Tetragonal ZrAlGa2 from first principles

ZrAlGa2 was built from ZrZnGa2 (P4/mmm; itself a constructed crystal) by replacing Zn by Al.

r2SCAN: meta-GGA DFT (our DFT code), gave the structure
HSE06: hybrid DFT (our DFT code), relaxed for itself
PBEsol: plane-wave DFT (our DFT code), relaxed for itself
RPA@r2SCAN: random-phase approximation (VASP), at the r2SCAN geometry

Computing times, on virtual CPUs of a shared AMD EPYC server
Method | k-points | One run
r2SCAN (our DFT code) | 9×9×10 | 32 s on 1 CPU
r2SCAN (VASP) | 9×9×10 | not given
PBEsol (our DFT code) | 9×9×10 | 18 s on 1 CPU
r2SCAN+SOC (our DFT code) | 9×9×10 | 38 s on 1 CPU
HSE06 (our DFT code) | 7×7×8 | 36 s on 2 CPUs
RPA@r2SCAN (VASP) | n/a | not given
One run is the wall time to compute the 4-atom cell from scratch, at fixed geometry with those k-points, plus any analysis of its bands, orbitals and charges, which differs between methods. The RPA's time for a cell covers about twenty starts of its program, on the primitive cell and several k-meshes, which count as one run.

The RPA's numerical error is about 5 meV per atom in a crystal with a clear gap and 15 in one without, or at times three times that, so it doesn't resolve smaller differences. HSE06 tends to make a metal's bands too wide and its moments too large, so a GGA is often nearer to measurement. The density of states is a broadened average over interpolated bands, and can be 20% or more from the value at the Fermi level itself.

The crystal is tetragonal (P4/mmm). Its primitive cell in extended XYZ format, in Å:
4
Lattice="4.1098 0 0 0 4.1098 0 0 0 4.024" pbc="T T T"
Al 2.055 2.055 0
Ga 0 2.055 2.012
Ga 2.055 0 2.012
Zr 0 0 0

Property | Method and value
Formation energy (eV/atom) | r2SCAN gives −0.488, HSE06 gives −0.517, PBEsol gives −0.503, RPA@r2SCAN gives −0.490
Volume per atom (Å³) | r2SCAN gives 16.99, HSE06 gives 17.10, PBEsol gives 16.72
Bulk modulus (GPa) | HSE06 gives 103, PBEsol gives 106
Density of states at E_F (states/eV per atom) | r2SCAN gives 0.42, HSE06 gives 0.42, PBEsol gives 0.45
Shear modulus (GPa) | PBEsol gives 46
Debye temperature from elasticity (K) | PBEsol gives 348
Highest phonon at Γ (cm⁻¹) | r2SCAN gives 295, HSE06 gives 290, PBEsol gives 294

It has no band gap in r2SCAN, and the states at the Fermi level are mainly Zr d and Ga p. It has none in HSE06 either. The machine-learned potential SevenNet-l3i5 disagrees on the shear modulus, giving 15 GPa.

At 0 K, r2SCAN finds no imaginary vibration at the zone centre.